Relaxed structures: I4/mmm SrO2(001) on P41212 SiO2(001)

2 cells of SrO2(001) on 1 of SiO2(001), with [1-10] along [100]; the film is strained by −0.8% and −0.8% in the plane and +0.7% along its normal. The learned potential PET-MAD placed the film on the substrate, for up to three pairs of terminations. DFT then relaxed up to 6 Å on each side of the interface, with the rest of the substrate held and the rest of the film rigid, and the same atoms of each slab alone.

The interface (46 O, 11 Si and 12 Sr atoms), relaxed in r2SCAN+rVV10:
69
Lattice="4.9536 0 0 0 4.9536 0 0 0 51.84" pbc="T T F"
O 3.043 1.301 6.718
Si 1.907 0.943 7.643
O 1.261 4.457 7.943
O 1.221 1.936 8.715
Si 1.504 3.454 9.19
O 3.039 3.633 9.662
O 0.56 3.786 10.45
Si 3.986 3.989 10.918
O 3.769 0.571 11.361
O 3.651 3.046 12.182
Si 3.441 1.513 12.632
O 1.908 1.302 13.082
O 4.385 1.174 13.896
Si 0.964 0.964 14.346
O 1.174 4.385 14.796
O 1.302 1.908 15.61
Si 1.513 3.441 16.06
O 3.046 3.651 16.51
O 0.569 3.779 17.324
Si 3.989 3.989 17.774
O 3.779 0.569 18.224
O 3.651 3.046 19.038
Si 3.441 1.513 19.487
O 1.909 1.239 19.915
O 4.389 1.236 20.763
Si 0.966 0.972 21.199
O 1.056 4.394 21.692
O 1.426 1.925 22.414
Si 1.48 3.451 22.926
O 2.942 3.921 23.437
O 0.471 3.563 24.2
Si 3.859 3.356 24.658
O 3.368 2.026 25.283
O 3.797 4.465 25.974
Sr 1.395 3.615 26.693
O 1.264 1.06 27.189
O 3.867 3.793 27.307
Sr 3.769 1.324 27.673
O 1.311 1.932 28.394
O 3.792 1.506 30.19
O 1.322 4.044 30.178
Sr 1.316 1.55 30.858
Sr 3.797 4.006 31.065
O 3.796 1.542 31.68
O 1.319 4.019 31.68
O 1.319 1.542 33.523
O 3.796 4.019 33.523
Sr 3.796 1.543 34.274
Sr 1.319 4.019 34.274
O 1.319 1.542 35.025
O 3.796 4.019 35.025
O 3.796 1.542 36.868
O 1.319 4.019 36.868
Sr 1.319 1.543 37.619
Sr 3.796 4.019 37.619
O 3.796 1.542 38.369
O 1.319 4.019 38.369
O 1.319 1.542 40.213
O 3.796 4.019 40.213
Sr 3.791 1.544 40.953
Sr 1.314 4.021 40.953
O 1.312 1.546 41.706
O 3.789 4.022 41.706
O 3.794 1.538 43.562
O 1.318 4.015 43.562
Sr 1.317 1.538 44.275
Sr 3.794 4.014 44.275
O 3.794 1.535 45.071
O 1.317 4.012 45.071

The strained slab of I4/mmm SrO2(001) alone (24 O and 12 Sr atoms), relaxed in r2SCAN+rVV10:
36
Lattice="4.9536 0 0 0 4.9536 0 0 0 32" pbc="T T F"
O 1.331 1.568 6.894
O 3.808 4.045 6.894
Sr 3.808 1.568 7.693
Sr 1.331 4.045 7.693
O 1.331 1.568 8.397
O 3.808 4.044 8.397
O 3.806 1.572 10.246
O 1.329 4.049 10.246
Sr 1.331 1.571 10.985
Sr 3.808 4.048 10.985
O 3.809 1.57 11.733
O 1.332 4.047 11.733
O 1.332 1.571 13.577
O 3.809 4.048 13.577
Sr 3.809 1.571 14.328
Sr 1.332 4.048 14.328
O 1.332 1.57 15.078
O 3.809 4.047 15.078
O 3.809 1.571 16.922
O 1.332 4.048 16.922
Sr 1.332 1.571 17.673
Sr 3.809 4.048 17.673
O 3.809 1.57 18.423
O 1.332 4.047 18.423
O 1.332 1.571 20.267
O 3.809 4.048 20.267
Sr 3.804 1.572 21.007
Sr 1.327 4.049 21.007
O 1.325 1.574 21.759
O 3.802 4.051 21.759
O 3.807 1.567 23.616
O 1.331 4.043 23.616
Sr 1.33 1.566 24.328
Sr 3.807 4.043 24.328
O 3.807 1.563 25.125
O 1.33 4.04 25.125

The interface (46 O, 11 Si and 12 Sr atoms), relaxed in r2SCAN+rVV10:
69
Lattice="4.9536 0 0 0 4.9536 0 0 0 50.4" pbc="T T F"
O 4.165 1.311 6.505
Si 0.475 0.944 7.25
O 1.103 4.433 7.417
O 1.343 1.916 8.186
Si 1.529 3.457 8.636
O 3.064 3.668 9.073
O 0.587 3.775 9.915
Si 4 3.99 10.348
O 3.791 0.576 10.786
O 3.651 3.046 11.606
Si 3.441 1.513 12.056
O 1.908 1.302 12.506
O 4.385 1.174 13.32
Si 0.964 0.964 13.77
O 1.174 4.385 14.22
O 1.302 1.908 15.034
Si 1.513 3.441 15.484
O 3.046 3.651 15.933
O 0.569 3.779 16.747
Si 3.989 3.989 17.197
O 3.779 0.569 17.647
O 3.651 3.046 18.461
Si 3.441 1.513 18.911
O 1.903 1.293 19.349
O 4.38 1.177 20.179
Si 0.963 0.963 20.619
O 1.15 4.378 21.071
O 1.333 1.902 21.874
Si 1.577 3.428 22.305
O 3.138 3.634 22.665
O 0.669 3.806 23.616
Si 4.07 4.354 23.766
O 3.918 0.904 24.071
O 3.527 3.473 25.173
O 1.312 1.357 25.779
Sr 1.346 3.851 26.258
Sr 3.81 1.433 26.384
O 3.839 3.956 26.557
O 1.352 1.433 27.265
O 3.791 1.354 28.995
O 1.3 3.848 28.988
Sr 1.31 1.364 29.675
Sr 3.783 3.837 29.839
O 3.786 1.363 30.485
O 1.309 3.84 30.485
O 1.309 1.364 32.329
O 3.786 3.84 32.329
Sr 3.786 1.364 33.08
Sr 1.31 3.841 33.08
O 1.309 1.363 33.83
O 3.786 3.84 33.83
O 3.786 1.364 35.674
O 1.309 3.84 35.674
Sr 1.31 1.364 36.425
Sr 3.786 3.841 36.425
O 3.786 1.363 37.175
O 1.309 3.84 37.175
O 1.309 1.364 39.019
O 3.786 3.84 39.019
Sr 3.781 1.365 39.759
Sr 1.305 3.842 39.759
O 1.302 1.367 40.512
O 3.779 3.844 40.512
O 3.785 1.359 42.368
O 1.308 3.836 42.368
Sr 1.308 1.359 43.081
Sr 3.785 3.836 43.081
O 3.784 1.356 43.877
O 1.307 3.833 43.877
